Relaxed structures from a DFT study of an O vacancy near the interface of Al2O3 on 4H-SiC(0001)

They can include metastable forms and reference structures, such as a clean host or a free molecule. Learned potentials proposed many of the starting structures, and made any amorphous part.

A periodic cell (Al100C150H8O161Si150, charge +1, net moment 1 μB), relaxed in HSE06:
569
Lattice="10.6706 11.0892 0 -11.5242 11.0892 0 0.2194 0.2714 24.2736" pbc="T T T"
C -3.356 11.884 0.124
C -0.791 3.065 0.214
C -3.796 3.741 0.23
C -4.624 6.655 0.249
C 0.423 8.2 0.194
C -2.429 8.91 0.25
C -5.521 9.628 0.188
C 5.567 9.616 0.196
C 7.729 11.876 0.153
C -1.211 14.166 0.229
C -4.222 14.83 0.219
C -7.256 15.52 0.179
C 3.837 15.52 0.195
C -5.056 17.737 0.239
C -0.005 19.293 0.217
C 0.042 0.074 0.307
C 1.27 5.216 0.33
C -7.681 7.506 0.265
C 3.413 7.509 0.281
C -8.522 10.47 0.29
C 2.576 10.471 0.282
C -0.379 11.177 0.286
C -6.362 12.6 0.325
C 4.732 12.598 0.335
C -2.868 19.991 0.285
C 2.202 2.322 0.374
C -1.654 5.971 0.427
C 1.769 13.42 0.391
C 0.849 16.317 0.373
C -2.078 17.06 0.438
Si -2.507 2.511 0.806
Si -6.371 6.184 0.778
Si 4.723 6.183 0.776
Si 1.686 6.998 0.85
Si -4.213 8.4 0.803
Si 6.875 8.39 0.812
Si 6.038 11.341 0.826
Si -5.047 11.352 0.813
Si -2.929 13.605 0.8
Si -5.928 14.353 0.849
Si 0.444 1.827 0.884
Si -3.379 5.443 0.919
Si -7.186 9.199 0.906
Si 3.903 9.199 0.916
Si -10.236 9.888 0.903
Si 0.86 9.89 0.882
Si -2.106 10.676 0.855
Si 8.984 10.669 0.878
Si 0.016 12.922 0.897
Si 5.167 14.351 0.858
Si -3.806 16.531 0.914
Si 1.263 18.097 0.87
Si 2.618 4.045 0.993
Si -0.407 4.727 1.038
Si -1.196 7.692 0.983
Si -8.044 12.152 0.994
Si 3.048 12.152 0.998
Si 2.192 15.137 1.02
Si -1.624 18.779 1.003
Si -0.832 15.822 1.063
C -2.508 2.511 2.736
C -6.371 6.215 2.716
C 4.724 6.215 2.713
C -4.199 8.431 2.724
C 6.893 8.427 2.73
C -5.062 11.376 2.732
C 6.029 11.373 2.742
C -2.935 13.602 2.733
C 0.48 1.791 2.78
C 2.605 4.016 2.843
C -3.374 5.462 2.802
C 1.737 6.953 2.765
C -1.227 7.696 2.841
C -7.214 9.19 2.781
C 3.879 9.194 2.789
C -10.191 9.911 2.79
C 0.902 9.914 2.777
C -2.083 10.659 2.758
C 9.011 10.656 2.773
C -8.06 12.136 2.836
C 3.034 12.137 2.841
C 0.052 12.883 2.79
C -5.931 14.349 2.755
C 5.166 14.349 2.764
C -3.802 16.55 2.8
C 1.316 18.045 2.78
C -0.389 4.729 2.875
C 2.18 15.105 2.863
C -0.816 15.82 2.894
C -1.652 18.783 2.857
Si -1.239 1.291 3.4
Si -2.109 4.224 3.436
Si -5.088 4.986 3.4
Si 3.035 5.749 3.412
Si -2.945 7.194 3.415
Si -5.918 7.936 3.367
Si 5.174 7.936 3.368
Si -8.917 8.678 3.418
Si 2.174 8.678 3.408
Si -0.809 9.429 3.419
Si 7.305 10.149 3.391
Si -3.788 10.152 3.384
Si -6.76 10.897 3.416
Si 4.332 10.899 3.424
Si -9.777 11.635 3.421
Si 1.317 11.635 3.424
Si -1.667 12.381 3.401
Si -4.642 13.107 3.372
Si 6.455 13.106 3.375
Si -7.621 13.869 3.433
Si 3.476 13.868 3.445
Si -2.538 15.313 3.441
Si -5.517 16.075 3.394
Si 2.613 16.839 3.426
Si -3.374 18.281 3.418
Si -1.234 20.517 3.428
Si 0.9 3.5 3.455
Si 0.05 6.466 3.454
Si 0.473 14.59 3.472
Si -0.373 17.556 3.469
C 0.906 3.497 5.333
C -2.095 4.232 5.324
C 3.039 5.731 5.308
C 0.053 6.46 5.335
C -2.944 7.196 5.312
C -5.922 7.932 5.281
C 5.171 7.934 5.28
C 2.182 8.675 5.304
C -0.807 9.424 5.31
C -3.792 10.146 5.287
C 7.303 10.148 5.292
C -6.773 10.889 5.303
C 4.32 10.895 5.31
C -9.77 11.63 5.308
C 1.325 11.631 5.313
C -1.664 12.377 5.303
C 9.435 12.378 5.3
C -4.65 13.105 5.283
C 6.448 13.106 5.285
C -7.628 13.854 5.317
C 3.47 13.855 5.327
C 0.48 14.586 5.346
C -2.525 15.321 5.329
C -5.511 16.073 5.294
C 5.591 16.073 5.303
C 2.616 16.82 5.319
C -0.372 17.548 5.345
C -3.374 18.286 5.311
C 1.76 19.761 5.311
C -1.231 20.515 5.314
Si 0.474 1.769 5.928
Si 2.617 4.001 5.93
Si -0.382 4.731 5.939
Si -3.371 5.472 5.937
Si 4.746 6.216 5.929
Si 1.76 6.954 5.94
Si -1.236 7.695 5.935
Si -4.223 8.426 5.931
Si 6.871 8.427 5.93
Si -7.199 9.162 5.928
Si 3.894 9.167 5.923
Si 0.902 9.904 5.931
Si -2.092 10.65 5.925
Si 9.006 10.651 5.923
Si -5.068 11.377 5.92
Si 6.027 11.381 5.922
Si -8.056 12.121 5.92
Si 3.036 12.126 5.931
Si 0.045 12.86 5.941
Si -2.953 13.598 5.936
Si 8.145 13.599 5.93
Si -5.918 14.347 5.923
Si 5.18 14.347 5.93
Si 2.19 15.091 5.946
Si -3.803 16.562 5.933
Si 4.322 17.305 5.941
Si -1.664 18.786 5.933
Si 0.479 20.992 5.931
Si -0.81 15.819 5.952
Si 1.336 18.04 5.952
C 0.48 1.763 7.812
C 2.618 3.994 7.817
C -0.375 4.726 7.825
C -3.355 5.47 7.83
C 4.748 6.212 7.825
C 1.764 6.945 7.827
C -1.232 7.69 7.821
C -4.224 8.419 7.827
C 6.868 8.427 7.823
C -7.203 9.159 7.824
C 3.891 9.17 7.82
C 0.905 9.894 7.815
C -2.093 10.646 7.813
C 9.006 10.65 7.811
C -5.077 11.367 7.809
C 6.019 11.377 7.811
C -8.055 12.116 7.802
C 3.036 12.127 7.815
C 0.048 12.856 7.823
C -2.959 13.597 7.826
C 8.141 13.598 7.822
C -5.916 14.348 7.814
C 5.182 14.347 7.82
C 2.192 15.084 7.831
C -0.808 15.816 7.833
C -3.794 16.566 7.817
C 4.327 17.298 7.837
C 1.338 18.027 7.835
C -1.663 18.786 7.81
C 0.484 20.979 7.815
Si -0.815 2.992 8.415
Si 1.335 5.22 8.443
Si -8.482 10.393 8.447
Si 2.606 10.404 8.443
Si -0.378 11.124 8.435
Si 7.713 11.868 8.444
Si -6.342 12.616 8.423
Si 4.75 12.62 8.434
Si -9.327 13.349 8.415
Si 1.758 13.361 8.445
Si -1.248 14.083 8.441
Si -7.198 15.573 8.446
Si -2.088 17.066 8.449
Si 0.048 19.249 8.447
Si -2.947 20.012 8.446
Si -0.799 22.206 8.425
Si -1.648 5.968 8.461
Si -4.632 6.69 8.477
Si 3.471 7.447 8.451
Si 0.476 8.169 8.451
Si -2.519 8.921 8.452
Si -5.502 9.645 8.478
Si 5.596 9.657 8.472
Si -3.386 11.866 8.451
Si 6.876 14.85 8.473
Si -4.219 14.857 8.469
Si 3.901 15.569 8.465
Si 0.904 16.302 8.465
Si -5.066 17.788 8.47
Si 3.042 18.527 8.47
C -0.821 2.975 10.296
C 1.344 5.207 10.35
C 3.469 7.45 10.348
C 0.49 8.153 10.349
C -2.517 8.922 10.334
C 8.574 8.934 10.324
C 2.599 10.416 10.342
C -0.375 11.109 10.318
C 7.695 11.864 10.345
C -6.343 12.625 10.29
C 4.746 12.625 10.309
C -9.321 13.348 10.316
C -1.265 14.069 10.319
C -2.072 17.084 10.318
C 0.058 19.231 10.334
C -0.788 22.191 10.315
C -1.611 5.967 10.359
C -4.613 6.668 10.374
C -5.511 9.625 10.395
C 5.587 9.654 10.39
C -8.484 10.4 10.351
C -3.41 11.857 10.35
C 1.759 13.368 10.35
C -4.218 14.88 10.386
C 6.881 14.858 10.398
C -7.208 15.564 10.358
C 3.902 15.556 10.369
C 0.903 16.281 10.367
C -5.062 17.782 10.367
C 3.036 18.518 10.372
Si 0.486 1.748 10.825
Si 2.611 3.976 10.905
Si -0.36 4.689 10.927
Si 4.754 6.212 10.947
Si 0.901 9.879 10.943
Si -2.098 10.65 10.922
Si 9.004 10.65 10.916
Si -8.027 12.13 10.923
Si 3.043 12.149 10.916
Si 0.037 12.847 10.895
Si -2.982 13.587 10.903
Si 8.133 13.581 10.889
Si -0.836 15.809 10.94
Si 0.487 20.94 10.936
Si -3.289 5.491 11.05
Si 1.777 6.93 10.954
Si -1.227 7.714 10.974
Si -4.21 8.391 11.014
Si 6.88 8.415 11.013
Si -7.227 9.149 10.995
Si 3.872 9.178 10.962
Si -5.126 11.364 10.993
Si 5.982 11.381 10.995
Si -5.917 14.334 10.954
Si 5.174 14.324 10.996
Si 2.193 15.081 10.972
Si 4.34 17.287 10.967
Si 1.327 17.99 10.969
Si -1.665 18.804 10.96
Si -3.732 16.62 11.052
H 0.544 1.778 12.328
H 0.061 12.803 12.37
O -0.314 4.441 12.548
H 4.666 6.176 12.45
O 9.115 10.779 12.538
O -0.933 15.757 12.521
H 4.306 17.267 12.46
O 2.564 3.923 12.616
O 1.924 6.915 12.62
O -1.317 7.883 12.629
O -4.144 8.206 12.607
O 6.933 8.286 12.608
O 3.716 9.321 12.613
O 0.878 9.685 12.591
O -2.002 10.745 12.557
O -5.366 11.404 12.617
O 5.783 11.478 12.649
O -7.9 12.215 12.584
O 3.149 12.234 12.591
O -3.109 13.548 12.563
O 8.063 13.561 12.562
O -5.977 14.261 12.613
O 1.416 17.94 12.632
O -1.761 19 12.607
O 0.456 20.711 12.57
O -2.958 5.564 12.686
O -7.395 9.259 12.658
O 5.137 14.183 12.669
O 2.326 15.09 12.653
O -3.482 16.784 12.681
Al -6.882 10.869 13.489
Al 4.178 10.951 13.459
Al -1.85 4.098 13.624
Al -2.907 7.453 13.586
Al -7.7 13.891 13.639
Al -2.194 15.255 13.638
Al -3.354 18.581 13.572
Al 0.904 3.35 13.735
Al 2.031 8.586 13.669
Al -0.874 9.472 13.705
Al -1.957 12.175 13.742
Al 9.257 12.195 13.722
Al 6.476 13.3 13.727
Al 3.405 13.847 13.679
Al 1.541 19.56 13.657
Al -1.254 20.556 13.677
Al -4.647 13.509 13.754
Al 2.695 5.659 13.883
Al 2.146 16.517 13.924
O -1.218 13.756 14.13
O -0.692 2.696 14.177
O 10.642 11.195 14.289
O -0.555 11.186 14.387
O -9.427 13.181 14.454
O -3.425 3.715 14.615
O 3.943 4.478 14.646
O -2.357 8.936 14.617
O 2.722 10.276 14.595
O -8.409 10.391 14.618
O 7.682 12.149 14.624
O -3.57 12.15 14.589
O 4.656 12.694 14.64
O -6.431 13.036 14.64
O -3.794 14.909 14.593
O -2.741 20.073 14.609
O 1.292 4.853 14.664
O 2.954 7.261 14.739
O 1.677 12.957 14.71
O 2.468 18.19 14.727
O 0.491 8.739 14.785
O 3.497 15.398 14.769
O 0.042 19.76 14.766
Al 1.144 11.229 14.871
Al -9.925 11.464 14.867
O -1.386 5.234 14.99
Al 0.271 13.992 15.004
O 0.84 15.718 14.955
O -1.744 16.347 15.05
O -3.46 6.848 15.226
O -5.956 10.508 15.179
O -3.848 17.992 15.241
Al -3.203 5.145 15.684
Al -3.551 16.296 15.714
Al -4.392 11.208 15.772
Al 0.136 5.426 15.851
Al 3.864 9.528 16
Al -0.282 16.639 15.984
Al -7.33 9.722 16.076
Al -2.94 8.419 16.217
Al -3.329 19.616 16.207
Al 7.824 11.994 16.344
Al -6.714 12.489 16.27
Al -7.073 15.505 16.349
Al 4.626 12.465 16.382
Al 4.011 15.517 16.443
Al 2.845 7.157 16.503
Al 2.421 18.312 16.483
Al 0.398 8.573 16.607
O 0.697 10.818 16.591
O -10.509 10.973 16.578
O -0.482 13.527 16.605
Al -0.047 19.708 16.576
O 0.974 6.797 16.672
O -5.293 15.506 16.745
O 0.586 18.004 16.686
O -1.305 1.821 16.813
O 2.309 8.899 16.799
O -8.847 8.987 16.782
O 5.782 15.643 16.817
O 4.513 7.951 16.883
O -6.629 8.089 16.871
O -3.711 10.044 16.889
O -5.067 12.521 16.892
O 6.289 12.818 16.944
O 7.595 10.326 16.992
O 3.747 11.053 16.995
O -1.378 8.482 17.125
O -7.651 11.22 17.054
O -7.462 13.894 17.085
O 3.221 5.502 17.186
O 3.776 13.853 17.165
O -1.792 19.598 17.158
O -2.295 5.029 17.294
O -2.633 16.222 17.314
O 2.833 16.661 17.264
O 0.312 4.426 17.384
Al -0.105 12.122 17.616
O -0.077 15.841 17.641
Al 0.072 1 17.723
Al -1.24 3.503 17.746
O -3.839 7.487 17.696
Al -4.628 14.097 17.688
Al -1.448 14.691 17.724
O -4.207 18.675 17.688
Al -9.24 10.541 17.845
Al 2.032 10.486 17.784
Al 6.431 14.348 17.899
O -2.943 13.764 18.092
Al -5.499 7.833 18.226
Al 5.647 7.791 18.224
Al 1.79 5.136 18.271
Al -2.528 6.474 18.346
Al -2.859 17.664 18.34
O 1.564 12.217 18.355
O -9.714 12.285 18.418
Al 1.451 16.332 18.411
O -1.368 11.233 18.527
Al -8.224 13.239 18.533
O 0.585 9.053 18.576
Al 2.93 13.284 18.61
O 0.157 20.245 18.597
Al -3.967 10.337 18.675
O 7.992 14.018 18.671
Al 7.164 10.294 18.752
O 9.695 11.126 18.801
Al -1.196 9.085 18.94
O -5.551 9.536 18.893
O 5.576 9.487 18.884
Al -1.62 20.238 19.034
O -0.35 2.463 19.058
O 2.381 3.592 19.146
O -0.792 13.658 19.158
O 1.975 14.7 19.194
O 2.746 9.961 19.284
O -8.409 10.054 19.31
O -1.306 7.222 19.37
Al -2.333 12.546 19.374
O -5.322 14.581 19.355
O -1.667 18.377 19.426
O 5.374 6.474 19.514
O -4.104 11.926 19.521
O -6.901 12.321 19.46
O 4.218 12.298 19.488
Al 8.687 12.558 19.55
O 5.557 14.675 19.47
O 1.638 6.369 19.59
O -5.781 6.553 19.569
O -2.895 9.324 19.594
O 6.965 11.862 19.607
O 8.177 9.249 19.688
Al -6.801 10.507 19.675
Al 4.338 10.482 19.656
O -3.386 16.684 19.742
O 1.276 17.582 19.694
O -3.049 5.57 19.769
Al 1.767 8.435 19.807
Al 1.357 19.582 19.829
Al -5.024 16.236 19.946
Al 1.067 2.778 20.044
Al -4.7 5.222 20.041
Al 0.622 13.961 20.118
Al -5.6 13.178 20.452
Al 5.44 13.204 20.526
O 3.31 8.069 20.627
O -7.712 8.212 20.605
Al -1.683 6.312 20.905
Al -2.09 17.415 20.919
O -0.893 9.709 20.953
O 1.1 12.475 21.038
O -1.325 20.784 21.033
O 0.648 4.117 21.135
Al 4.416 6.875 21.053
Al -6.71 6.971 21.139
O -9.998 12.444 21.069
O -1.885 12.276 21.186
O 0.247 15.295 21.183
Al 1.489 5.767 21.345
O 9.204 12.318 21.294
Al -2.58 9.213 21.4
O 4.493 10.291 21.421
O -6.593 10.38 21.445
Al 1.062 16.938 21.435
O 1.356 9.152 21.493
Al 8.503 9.18 21.47
Al -0.358 11.359 21.491
Al 10.729 11.359 21.522
O 0.94 20.218 21.521
O 3.409 5.453 21.583
O -7.102 13.653 21.609
O 3.952 13.655 21.638
O 2.981 16.599 21.629
O -0.062 6.857 21.68
O -2.814 7.426 21.711
O -0.502 17.958 21.749
O -4.658 5.2 21.848
O -4.313 13.444 21.785
O 6.756 13.452 21.816
O -5.068 16.241 21.778
O -3.241 18.483 21.754
O -5.362 7.93 21.889
O 5.713 7.866 21.856
O -1.854 4.71 21.997
Al 3.013 9.32 22.041
O -3.823 10.394 21.954
O 7.253 10.369 22.005
O -2.274 15.791 22.002
Al -8.076 9.363 22.059
Al -8.527 12.53 22.142
Al 2.524 12.534 22.169
Al 7.804 12.042 22.428
Al -3.249 12.058 22.372
Al -3.441 3.988 22.54
Al -0.007 8.533 22.505
Al 5.73 9.586 22.502
Al -5.34 9.651 22.493
Al -3.86 15.058 22.525
Al -0.445 19.653 22.535
Al -4.204 6.835 22.602
Al -7.593 15.156 22.621
Al 3.473 15.178 22.646
Al -4.65 17.872 22.585
Al -0.262 4.178 22.706
Al -0.688 15.313 22.74
O -7.586 8.037 23.117
O 3.532 8.068 23.146
O -1.74 9.167 23.124
O -8.336 10.966 23.066
O 2.768 10.962 23.056
O -0.025 11.477 23.145
O 2.611 2.81 23.194
O 1.205 5.239 23.184
O -11.127 11.392 23.171
O 2.151 13.916 23.209
O 0.795 16.353 23.231
O -2.187 20.236 23.167
H -6.165 12.865 23.505
H 4.925 12.863 23.515
H -1.389 6.281 23.612
H -1.806 17.382 23.624
